Relaxed structures: I-42m Cu2HgGeS4(110) on R-3c LaAlO3(11-20)

2 cells of Cu2HgGeS4(110) on 2 of LaAlO3(11-20), with [1-10] along [2-201]; the film is strained by +2.3% and −2.7% in the plane and −0.2% along its normal. The learned potential PET-MAD placed the film on the substrate, for up to three pairs of terminations. DFT then relaxed up to 6 Å on each side of the interface, with the rest of the substrate held and the rest of the film rigid, and the same atoms of each slab alone.

The interface (28 Al, 24 Cu, 12 Ge, 12 Hg, 28 La, 84 O and 48 S atoms), relaxed in r2SCAN+rVV10:
236
Lattice="-0.0204 7.5582 0 -10.6788 0 0 0 0 56" pbc="T T F"
O -9.022 0.021 6.697
O -3.682 0.021 6.697
O -9.048 3.772 6.741
O -3.709 3.772 6.741
O -5.52 5.679 7.543
O -0.18 5.679 7.543
La -8.076 1.896 7.684
O -5.452 1.883 7.71
La -2.736 1.896 7.684
O -0.112 1.883 7.71
La -8.083 5.682 7.665
La -2.744 5.682 7.665
Al -10.54 3.81 7.811
Al -5.201 3.81 7.811
Al -10.53 7.535 7.788
Al -5.19 7.535 7.788
O -6.767 3.824 8.893
O -1.428 3.824 8.893
O -6.718 7.517 8.972
O -1.378 7.517 8.972
O -9.435 7.45 9.213
O -4.096 7.45 9.213
O -9.489 3.871 9.282
O -4.15 3.871 9.282
O -8.032 1.891 10.284
O -2.693 1.891 10.284
Al -8.014 0.006 10.409
Al -2.675 0.006 10.409
La -5.359 1.877 10.412
La -0.02 1.877 10.412
Al -8.011 3.773 10.408
Al -2.672 3.773 10.408
La -5.397 5.689 10.436
La -0.058 5.689 10.436
O -7.969 5.666 10.527
O -2.629 5.666 10.527
O -6.587 3.672 11.651
O -1.248 3.672 11.651
O -9.346 0.093 11.762
O -6.683 0.099 11.756
O -4.007 0.093 11.762
O -1.344 0.099 11.756
O -9.243 3.693 11.871
O -3.903 3.693 11.871
O -5.355 5.669 12.936
O -0.015 5.669 12.936
Al -5.339 0 13.086
Al 0 0 13.086
La -8.014 1.89 13.086
La -2.675 1.89 13.086
Al -5.35 3.779 13.086
Al -0.01 3.779 13.086
La -8.024 5.669 13.086
La -2.685 5.669 13.086
O -5.345 1.89 13.236
O -0.005 1.89 13.236
O -6.76 3.885 14.348
O -1.42 3.885 14.348
O -9.289 7.452 14.348
O -3.95 7.452 14.348
O -9.43 3.885 14.499
O -4.09 3.885 14.499
O -6.619 7.452 14.499
O -1.28 7.452 14.499
O -8.014 1.89 15.61
O -2.675 1.89 15.61
Al -8.009 0 15.761
Al -2.67 0 15.761
La -5.345 1.89 15.761
La -0.005 1.89 15.761
Al -8.019 3.779 15.761
Al -2.68 3.779 15.761
La -5.355 5.669 15.761
La -0.015 5.669 15.761
O -8.024 5.669 15.911
O -2.685 5.669 15.911
O -9.419 0.106 17.023
O -4.08 0.106 17.023
O -6.609 3.673 17.023
O -1.27 3.673 17.023
O -6.75 0.106 17.174
O -1.41 0.106 17.174
O -9.279 3.673 17.174
O -3.939 3.673 17.174
O -5.355 5.669 18.285
O -0.015 5.669 18.285
Al -5.339 0 18.436
Al 0 0 18.436
La -8.014 1.89 18.436
La -2.675 1.89 18.436
Al -5.35 3.779 18.436
Al -0.01 3.779 18.436
La -8.024 5.669 18.436
La -2.685 5.669 18.436
O -5.345 1.89 18.586
O -0.005 1.89 18.586
O -9.245 7.47 19.656
O -3.916 7.473 19.66
O -9.36 3.876 19.769
O -6.695 3.881 19.776
O -4.018 3.878 19.772
O -1.349 3.875 19.779
O -6.59 7.458 19.884
O -1.252 7.458 19.886
O -7.959 1.892 21.017
O -2.632 1.887 21.002
Al -2.671 0 21.115
La -5.361 1.886 21.111
La -0.05 1.923 21.113
Al -8.036 3.793 21.114
Al -2.684 3.784 21.117
La -10.688 5.645 21.116
La -5.367 5.672 21.12
Al -8.019 7.548 21.118
O -2.682 5.675 21.237
O -8.034 5.671 21.251
O -9.46 0.096 22.252
O -4.15 0.069 22.262
O -9.437 3.683 22.332
O -4.054 3.695 22.335
O -6.779 0.044 22.648
O -1.458 0.053 22.647
O -6.743 3.743 22.572
O -1.391 3.735 22.581
Al -10.563 0.029 23.66
Al -5.223 3.768 23.675
O -5.43 5.648 23.715
O -0.074 5.691 23.708
Al -5.214 0.02 23.788
La -8.046 1.914 23.785
Al -10.544 3.759 23.809
La -2.704 5.689 23.767
O -5.443 1.919 23.853
La -2.712 1.895 23.93
O -0.114 1.871 23.865
La -8.055 5.657 23.873
O -8.987 3.789 24.827
O -9.211 7.542 24.832
O -3.668 7.536 24.781
O -3.882 3.814 24.882
S -1.266 3.802 26.143
S -6.598 7.456 26.158
Cu -8.759 0.555 26.578
Cu -3.477 4.431 26.596
S -3.726 1.692 27.831
Ge -10.547 3.801 27.833
S -9.051 5.473 27.838
Ge -5.211 0.01 27.865
S -8.989 2.165 27.984
S -3.663 5.962 28.061
Hg -5.121 3.689 28.371
Hg -10.443 7.47 28.386
S -6.602 0.052 29.69
S -1.253 3.805 29.673
Cu -2.685 2.009 29.822
Cu -8.023 5.794 29.835
Cu -7.895 1.913 29.949
Cu -2.512 5.672 29.987
S -1.387 0.108 30.165
S -6.746 3.886 30.168
Ge -10.566 0.091 31.858
Hg -5.258 0.092 31.852
S -9.124 1.808 31.859
S -3.781 2.16 31.861
Hg -10.608 3.872 31.852
Ge -5.237 3.87 31.858
S -3.794 5.587 31.859
S -9.13 5.939 31.861
S -1.32 0.092 33.596
S -6.67 3.871 33.596
Cu -7.922 1.977 33.795
Cu -2.581 1.981 33.798
Cu -7.93 5.76 33.798
Cu -2.593 5.756 33.795
S -6.654 0.092 33.992
S -1.324 3.872 33.992
Hg -10.597 0.092 35.726
Ge -5.227 0.091 35.732
S -3.784 1.808 35.733
S -9.12 2.16 35.735
Ge -10.576 3.87 35.732
Hg -5.268 3.872 35.726
S -9.134 5.587 35.733
S -3.791 5.939 35.735
S -6.659 0.092 37.469
S -1.33 3.871 37.469
Cu -7.92 1.981 37.672
Cu -2.583 1.977 37.669
Cu -7.932 5.756 37.669
Cu -2.591 5.76 37.672
S -1.314 0.092 37.866
S -6.664 3.872 37.866
Ge -10.566 0.091 39.606
Hg -5.258 0.092 39.599
S -9.124 1.808 39.607
S -3.781 2.16 39.609
Hg -10.608 3.872 39.599
Ge -5.237 3.87 39.606
S -3.794 5.587 39.607
S -9.13 5.939 39.609
S -1.32 0.092 41.343
S -6.67 3.871 41.343
Cu -7.922 1.977 41.543
Cu -2.581 1.981 41.545
Cu -7.93 5.76 41.545
Cu -2.593 5.756 41.543
S -6.654 0.092 41.739
S -1.324 3.872 41.739
Hg -10.597 0.092 43.473
Ge -5.227 0.091 43.48
S -3.784 1.808 43.481
S -9.12 2.16 43.482
Ge -10.576 3.87 43.48
Hg -5.268 3.872 43.473
S -9.134 5.587 43.481
S -3.791 5.939 43.482
S -6.69 0.124 45.196
S -1.361 3.903 45.196
Cu -2.51 1.95 45.365
Cu -7.86 5.729 45.365
Cu -7.99 2.014 45.489
Cu -2.66 5.793 45.489
S -1.254 0.074 45.653
S -6.604 3.854 45.653
Hg -10.278 3.624 46.934
Hg -4.949 7.403 46.934
S -3.852 2.118 47.227
S -9.202 5.897 47.227
Ge -10.589 0.116 47.507
S -8.98 1.685 47.517
Ge -5.26 3.895 47.507
S -3.651 5.464 47.517
Cu -2.435 1.34 48.596
Cu -7.784 5.119 48.596
S -0.976 0.037 49.384
S -6.326 3.816 49.384

The strained slab of I-42m Cu2HgGeS4(110) alone (24 Cu, 12 Ge, 12 Hg and 48 S atoms), relaxed in r2SCAN+rVV10:
96
Lattice="-0.0204 7.5582 0 -10.6788 0 0 0 0 38.4" pbc="T T F"
S -6.314 0.101 7.486
S -0.986 3.876 7.486
Cu -7.765 1.411 8.282
Cu -2.437 5.186 8.281
Ge -5.264 0.166 9.366
S -3.64 1.718 9.373
Ge -10.614 3.943 9.365
S -8.99 5.496 9.373
S -9.207 2.166 9.629
S -3.877 5.946 9.629
Hg -4.931 3.676 9.909
Hg -10.282 7.453 9.909
S -6.595 0.115 11.225
S -1.266 3.895 11.225
Cu -2.634 2.04 11.391
Cu -7.983 5.818 11.391
Cu -7.868 1.988 11.479
Cu -2.539 5.767 11.48
S -1.338 0.149 11.664
S -6.687 3.927 11.664
Ge -10.555 0.129 13.391
Hg -5.247 0.13 13.384
S -9.113 1.845 13.392
S -3.77 2.197 13.394
Hg -10.596 3.909 13.384
Ge -5.226 3.908 13.391
S -3.783 5.624 13.392
S -9.119 5.976 13.394
S -1.309 0.129 15.128
S -6.658 3.908 15.128
Cu -7.911 2.014 15.328
Cu -2.569 2.018 15.33
Cu -7.919 5.797 15.33
Cu -2.582 5.793 15.328
S -6.643 0.13 15.524
S -1.313 3.909 15.524
Hg -10.586 0.13 17.258
Ge -5.216 0.129 17.265
S -3.773 1.845 17.266
S -9.109 2.197 17.267
Ge -10.565 3.908 17.265
Hg -5.257 3.909 17.258
S -9.123 5.624 17.266
S -3.78 5.976 17.267
S -6.648 0.129 19.002
S -1.319 3.908 19.002
Cu -7.909 2.018 19.204
Cu -2.572 2.014 19.201
Cu -7.921 5.793 19.201
Cu -2.58 5.797 19.204
S -1.303 0.13 19.398
S -6.653 3.909 19.398
Ge -10.555 0.129 21.138
Hg -5.247 0.13 21.132
S -9.113 1.845 21.139
S -3.77 2.197 21.141
Hg -10.596 3.909 21.132
Ge -5.226 3.908 21.138
S -3.783 5.624 21.139
S -9.119 5.976 21.141
S -1.309 0.129 22.875
S -6.658 3.908 22.875
Cu -7.911 2.014 23.075
Cu -2.569 2.018 23.078
Cu -7.919 5.797 23.078
Cu -2.582 5.793 23.075
S -6.643 0.13 23.272
S -1.313 3.909 23.272
Hg -10.586 0.13 25.006
Ge -5.216 0.129 25.012
S -3.773 1.845 25.013
S -9.109 2.197 25.015
Ge -10.565 3.908 25.012
Hg -5.257 3.909 25.006
S -9.123 5.624 25.013
S -3.78 5.976 25.015
S -6.679 0.161 26.728
S -1.35 3.94 26.728
Cu -2.499 1.987 26.897
Cu -7.849 5.766 26.897
Cu -7.979 2.051 27.022
Cu -2.649 5.83 27.022
S -1.243 0.112 27.185
S -6.593 3.891 27.185
Hg -10.267 3.661 28.466
Hg -4.938 7.44 28.466
S -3.841 2.155 28.76
S -9.191 5.934 28.76
Ge -10.578 0.154 29.039
S -8.969 1.722 29.05
Ge -5.249 3.933 29.039
S -3.639 5.501 29.05
Cu -2.424 1.377 30.128
Cu -7.773 5.156 30.128
S -0.965 0.074 30.916
S -6.315 3.853 30.916

The interface (28 Al, 24 Cu, 12 Ge, 12 Hg, 28 La, 84 O and 48 S atoms), relaxed in r2SCAN+rVV10:
236
Lattice="-0.0204 7.5582 0 -10.6788 0 0 0 0 56" pbc="T T F"
O -7.018 0.018 6.795
O -1.679 0.018 6.795
O -9.016 3.761 6.791
O -3.677 3.761 6.791
O -10.692 5.671 7.698
La -8.026 5.672 7.718
O -5.353 5.671 7.698
La -2.687 5.672 7.718
La -8.016 1.891 7.759
O -5.345 1.888 7.822
La -2.677 1.891 7.759
O -0.005 1.888 7.822
Al -10.479 3.797 7.884
Al -5.139 3.797 7.884
Al -5.572 7.542 7.885
Al -0.233 7.542 7.885
O -6.788 3.825 8.894
O -1.448 3.825 8.894
O -9.264 7.513 8.903
O -3.925 7.513 8.903
O -9.502 3.83 9.394
O -4.162 3.83 9.394
O -6.55 7.504 9.394
O -1.21 7.504 9.394
O -8.012 1.89 10.378
O -2.673 1.89 10.378
Al -8.012 0.007 10.482
Al -2.673 0.007 10.482
La -5.344 1.89 10.485
La -0.005 1.89 10.485
Al -8.017 3.771 10.481
Al -2.678 3.771 10.481
La -5.354 5.671 10.505
La -0.015 5.671 10.505
O -8.025 5.668 10.573
O -2.686 5.668 10.573
O -9.459 0.08 11.698
O -4.12 0.08 11.698
O -6.569 3.7 11.696
O -1.229 3.7 11.696
O -6.806 0.086 11.963
O -1.466 0.086 11.963
O -9.224 3.691 11.964
O -3.884 3.691 11.964
O -5.355 5.669 13.008
O -0.015 5.669 13.008
Al -5.339 0 13.159
Al 0 0 13.159
La -8.014 1.89 13.159
La -2.675 1.89 13.159
Al -5.35 3.779 13.159
Al -0.01 3.779 13.159
La -8.024 5.669 13.159
La -2.685 5.669 13.159
O -5.345 1.89 13.309
O -0.005 1.89 13.309
O -6.76 3.885 14.421
O -1.42 3.885 14.421
O -9.289 7.452 14.421
O -3.95 7.452 14.421
O -9.43 3.885 14.572
O -4.09 3.885 14.572
O -6.619 7.452 14.572
O -1.28 7.452 14.572
O -8.014 1.89 15.683
O -2.675 1.89 15.683
Al -8.009 0 15.834
Al -2.67 0 15.834
La -5.345 1.89 15.834
La -0.005 1.89 15.834
Al -8.019 3.779 15.834
Al -2.68 3.779 15.834
La -5.355 5.669 15.834
La -0.015 5.669 15.834
O -8.024 5.669 15.984
O -2.685 5.669 15.984
O -9.419 0.106 17.096
O -4.08 0.106 17.096
O -6.609 3.673 17.096
O -1.27 3.673 17.096
O -6.75 0.106 17.246
O -1.41 0.106 17.246
O -9.279 3.673 17.246
O -3.939 3.673 17.246
O -5.355 5.669 18.358
O -0.015 5.669 18.358
Al -5.339 0 18.509
Al 0 0 18.509
La -8.014 1.89 18.509
La -2.675 1.89 18.509
Al -5.35 3.779 18.509
Al -0.01 3.779 18.509
La -8.024 5.669 18.509
La -2.685 5.669 18.509
O -5.345 1.89 18.659
O -0.005 1.89 18.659
O -6.813 3.863 19.725
O -1.479 3.868 19.695
O -9.226 7.469 19.707
O -3.895 7.474 19.704
O -9.472 3.86 20.001
O -4.132 3.856 19.976
O -6.575 7.486 19.993
O -1.236 7.479 19.978
O -8.023 1.891 21.132
O -2.666 1.89 21.09
La -5.333 1.884 21.169
La -0.006 1.892 21.168
Al -8.012 3.793 21.217
Al -2.671 3.788 21.182
La -10.693 5.678 21.177
La -5.35 5.667 21.193
Al -8.03 7.546 21.2
Al -2.704 7.551 21.191
O -8.005 5.668 21.322
O -2.692 5.672 21.287
O -1.166 3.758 22.25
O -9.486 0.035 22.285
O -4.188 0.056 22.275
O -6.559 3.698 22.336
O -3.878 3.719 22.748
O -6.823 0.046 22.824
O -1.468 0.044 22.755
O -9.182 3.767 22.863
Al -10.542 0.034 23.723
Al -5.477 3.746 23.748
O -5.327 5.631 23.749
Al -5.164 0.003 23.825
O -10.662 1.914 23.822
Al -0.195 3.778 23.762
O -10.689 5.692 23.813
O -5.327 1.893 23.922
La -2.669 5.65 23.915
La -7.957 1.891 23.985
La -2.675 1.876 23.984
La -8.023 5.71 23.995
O -3.695 7.482 24.848
O -9.168 0.043 24.901
O -1.625 3.823 24.867
O -6.824 3.816 25.035
S -6.359 6.994 26.23
Cu -5.687 4.713 26.364
Cu -9.982 0.774 26.477
S -1.394 1.253 26.574
Hg -2.927 7.015 27.498
S -3.849 4.757 27.605
S -9.268 5.47 27.759
S -4.347 1.571 27.902
Ge -2.505 2.779 27.915
Ge -7.687 7.082 27.964
Hg -7.679 3.629 28.11
S -8.886 1.351 28.258
S -1.022 3.249 29.557
Cu -4.869 5.013 29.656
S -6.295 6.784 29.7
Cu -10.408 5.217 29.759
Cu -5.17 1.171 29.939
Cu -10.566 1.309 29.922
S -1.18 6.988 29.907
S -6.243 3.161 30.1
Hg -2.398 3.199 31.749
Hg -7.747 6.978 31.749
S -3.875 1.131 31.758
S -9.211 1.484 31.756
Ge -7.768 3.2 31.755
S -9.224 4.91 31.758
S -3.882 5.263 31.756
Ge -2.439 6.979 31.755
S -6.336 3.2 33.492
S -1.006 6.979 33.492
Cu -10.412 1.315 33.692
Cu -5.075 1.311 33.695
Cu -10.425 5.09 33.695
Cu -5.083 5.094 33.692
S -1.002 3.199 33.889
S -6.352 6.978 33.889
S -9.214 1.131 35.632
S -3.871 1.484 35.63
Hg -7.737 3.199 35.623
Ge -2.429 3.2 35.629
S -3.885 4.91 35.632
S -9.221 5.263 35.63
Ge -7.778 6.979 35.629
Hg -2.408 6.978 35.623
S -0.996 3.2 37.366
S -6.346 6.979 37.366
Cu -10.414 1.311 37.568
Cu -5.073 1.315 37.566
Cu -10.422 5.094 37.566
Cu -5.085 5.09 37.568
S -6.341 3.199 37.763
S -1.012 6.978 37.763
S -3.875 1.131 39.505
S -9.211 1.484 39.504
Ge -7.768 3.2 39.502
Hg -2.398 3.199 39.496
S -9.224 4.91 39.505
S -3.882 5.263 39.504
Hg -7.747 6.978 39.496
Ge -2.439 6.979 39.502
S -6.336 3.2 41.24
S -1.006 6.979 41.24
Cu -10.412 1.315 41.44
Cu -5.075 1.311 41.442
Cu -10.425 5.09 41.442
Cu -5.083 5.094 41.44
S -1.002 3.199 41.636
S -6.352 6.978 41.636
S -9.214 1.131 43.379
S -3.871 1.484 43.377
Hg -7.737 3.199 43.37
Ge -2.429 3.2 43.376
S -3.885 4.91 43.379
S -9.221 5.263 43.377
Ge -7.778 6.979 43.376
Hg -2.408 6.978 43.37
S -0.966 3.167 45.093
S -6.315 6.947 45.093
Cu -5.145 1.341 45.262
Cu -10.495 5.12 45.262
Cu -10.345 1.278 45.386
Cu -5.015 5.057 45.386
S -6.402 3.217 45.55
S -1.072 6.996 45.55
Hg -2.727 3.447 46.831
Hg -8.076 7.226 46.831
S -3.803 1.173 47.124
S -9.153 4.952 47.124
S -9.355 1.607 47.414
Ge -7.745 3.175 47.404
S -4.025 5.386 47.414
Ge -2.416 6.954 47.404
Cu -5.221 1.952 48.492
Cu -10.57 5.731 48.492
S -6.679 3.254 49.281
S -1.35 7.034 49.281

The interface (28 Al, 24 Cu, 12 Ge, 12 Hg, 28 La, 84 O and 48 S atoms), relaxed in r2SCAN+rVV10:
236
Lattice="-0.0204 7.5582 0 -10.6788 0 0 0 0 56" pbc="T T F"
O -8.99 0.021 6.792
O -3.65 0.021 6.792
O -7.043 3.759 6.793
O -1.704 3.759 6.793
La -8.025 5.67 7.733
O -5.355 5.668 7.687
La -2.686 5.67 7.733
O -0.015 5.668 7.687
O -10.682 1.89 7.82
La -8.014 1.893 7.777
O -5.343 1.89 7.82
La -2.674 1.893 7.777
Al -5.569 3.799 7.881
Al -0.229 3.799 7.881
Al -10.48 7.539 7.881
Al -5.141 7.539 7.881
O -9.275 3.832 8.946
O -3.936 3.832 8.946
O -6.774 7.505 8.941
O -1.435 7.505 8.941
O -6.558 3.844 9.371
O -1.219 3.844 9.371
O -9.491 7.489 9.369
O -4.151 7.489 9.369
O -8.014 1.889 10.379
O -2.675 1.889 10.379
Al -8.024 0.007 10.496
Al -2.685 0.007 10.496
La -5.345 1.892 10.501
La -0.006 1.892 10.501
Al -8.004 3.772 10.497
Al -2.665 3.772 10.497
La -5.355 5.67 10.515
La -0.016 5.67 10.515
O -8.023 5.67 10.602
O -2.683 5.67 10.602
O -6.634 0.082 11.789
O -1.295 0.082 11.789
O -9.393 3.697 11.792
O -4.053 3.697 11.792
O -9.291 0.105 11.899
O -3.952 0.105 11.899
O -6.736 3.671 11.898
O -1.396 3.671 11.898
O -5.355 5.669 13.024
O -0.015 5.669 13.024
Al -5.339 0 13.174
Al 0 0 13.174
La -8.014 1.89 13.174
La -2.675 1.89 13.174
Al -5.35 3.779 13.174
Al -0.01 3.779 13.174
La -8.024 5.669 13.174
La -2.685 5.669 13.174
O -5.345 1.89 13.325
O -0.005 1.89 13.325
O -6.76 3.885 14.436
O -1.42 3.885 14.436
O -9.289 7.452 14.436
O -3.95 7.452 14.436
O -9.43 3.885 14.587
O -4.09 3.885 14.587
O -6.619 7.452 14.587
O -1.28 7.452 14.587
O -8.014 1.89 15.698
O -2.675 1.89 15.698
Al -8.009 0 15.849
Al -2.67 0 15.849
La -5.345 1.89 15.849
La -0.005 1.89 15.849
Al -8.019 3.779 15.849
Al -2.68 3.779 15.849
La -5.355 5.669 15.849
La -0.015 5.669 15.849
O -8.024 5.669 15.999
O -2.685 5.669 15.999
O -9.419 0.106 17.111
O -4.08 0.106 17.111
O -6.609 3.673 17.111
O -1.27 3.673 17.111
O -6.75 0.106 17.262
O -1.41 0.106 17.262
O -9.279 3.673 17.262
O -3.939 3.673 17.262
O -5.355 5.669 18.373
O -0.015 5.669 18.373
Al -5.339 0 18.524
Al 0 0 18.524
La -8.014 1.89 18.524
La -2.675 1.89 18.524
Al -5.35 3.779 18.524
Al -0.01 3.779 18.524
La -8.024 5.669 18.524
La -2.685 5.669 18.524
O -5.345 1.89 18.674
O -0.005 1.89 18.674
O -9.307 3.89 19.8
O -3.961 3.896 19.81
O -1.399 7.443 19.827
O -6.745 7.462 19.794
O -6.642 3.848 19.913
O -1.302 3.87 19.933
O -9.402 7.474 19.907
O -4.066 7.472 19.938
O -8.036 1.894 21.106
O -2.667 1.889 21.098
La -10.683 1.891 21.202
La -5.341 1.899 21.178
Al -8.052 3.791 21.205
Al -2.7 3.785 21.219
La -10.676 5.667 21.195
La -5.363 5.672 21.192
Al -8.004 7.548 21.196
Al -2.668 7.555 21.232
O -8 5.667 21.303
O -2.685 5.669 21.381
O -6.521 0.097 22.305
O -9.524 3.745 22.324
O -4.132 3.697 22.349
O -1.24 0.055 22.396
O -9.236 0.01 22.719
O -6.792 3.728 22.739
O -3.866 0.08 22.847
O -1.472 3.711 22.82
O -5.348 5.697 23.745
Al -5.537 0.037 23.794
Al -5.21 3.784 23.759
O -0.016 5.674 23.839
Al -0.155 7.554 23.775
O -10.613 1.842 23.896
Al -10.506 3.753 23.858
La -2.627 5.675 23.948
La -8.003 1.874 23.962
O -5.338 1.917 23.978
La -8.024 5.658 23.953
La -2.686 1.936 24.072
O -6.979 0.017 24.893
O -9.007 3.751 24.875
O -3.828 3.884 24.93
O -1.476 0.013 25.076
S -1.002 3.263 26.241
Cu -0.319 0.992 26.351
Cu -4.622 4.612 26.513
S -6.714 5.068 26.559
Hg -8.217 3.281 27.511
S -9.155 1.027 27.601
S -3.885 1.747 27.767
S -9.665 5.397 27.894
Ge -7.826 6.61 27.891
Ge -2.319 3.368 27.984
Hg -2.285 7.464 28.069
S -3.522 5.203 28.28
S -6.353 7.087 29.545
Cu -10.167 1.295 29.656
S -0.91 3.069 29.705
Cu -5.033 1.49 29.759
S -6.477 3.267 29.909
Cu -10.488 5.019 29.936
Cu -5.217 5.154 29.925
S -0.884 7.005 30.098
Hg -2.369 3.258 31.747
Hg -7.718 7.037 31.747
S -3.846 1.19 31.757
S -9.182 1.543 31.755
Ge -7.739 3.259 31.754
S -9.195 4.97 31.757
S -3.853 5.322 31.755
Ge -2.41 7.038 31.754
S -6.307 3.259 33.491
S -0.977 7.038 33.491
Cu -10.383 1.374 33.691
Cu -5.046 1.37 33.693
Cu -10.396 5.149 33.693
Cu -5.054 5.153 33.691
S -0.973 3.258 33.888
S -6.322 7.037 33.888
S -9.185 1.19 35.63
S -3.842 1.543 35.629
Hg -7.708 3.258 35.621
Ge -2.4 3.259 35.628
S -3.856 4.97 35.63
S -9.192 5.322 35.629
Ge -7.749 7.038 35.628
Hg -2.379 7.037 35.621
S -0.967 3.259 37.365
S -6.317 7.038 37.365
Cu -10.385 1.37 37.567
Cu -5.044 1.374 37.565
Cu -5.056 5.149 37.567
Cu -10.393 5.153 37.565
S -6.312 3.258 37.761
S -0.983 7.037 37.761
S -3.846 1.19 39.504
S -9.182 1.543 39.502
Ge -7.739 3.259 39.501
Hg -2.369 3.258 39.495
S -9.195 4.97 39.504
S -3.853 5.322 39.502
Hg -7.718 7.037 39.495
Ge -2.41 7.038 39.501
S -6.307 3.259 41.239
S -0.977 7.038 41.239
Cu -10.383 1.374 41.438
Cu -5.046 1.37 41.441
Cu -10.396 5.149 41.441
Cu -5.054 5.153 41.438
S -0.973 3.258 41.635
S -6.322 7.037 41.635
S -9.185 1.19 43.378
S -3.842 1.543 43.376
Hg -7.708 3.258 43.369
Ge -2.4 3.259 43.375
S -3.856 4.97 43.378
S -9.192 5.322 43.376
Ge -7.749 7.038 43.375
Hg -2.379 7.037 43.369
S -0.937 3.227 45.091
S -6.286 7.006 45.091
Cu -5.116 1.401 45.26
Cu -10.466 5.18 45.26
Cu -10.316 1.337 45.385
Cu -4.986 5.116 45.385
S -6.372 3.276 45.548
S -1.043 7.055 45.548
Hg -2.698 3.506 46.829
Hg -8.047 7.285 46.829
S -3.774 1.232 47.123
S -9.124 5.012 47.123
S -9.326 1.666 47.413
Ge -7.716 3.234 47.403
S -3.996 5.445 47.413
Ge -2.387 7.013 47.403
Cu -5.192 2.011 48.491
Cu -10.541 5.79 48.491
S -6.651 3.314 49.279
S -1.321 7.093 49.279
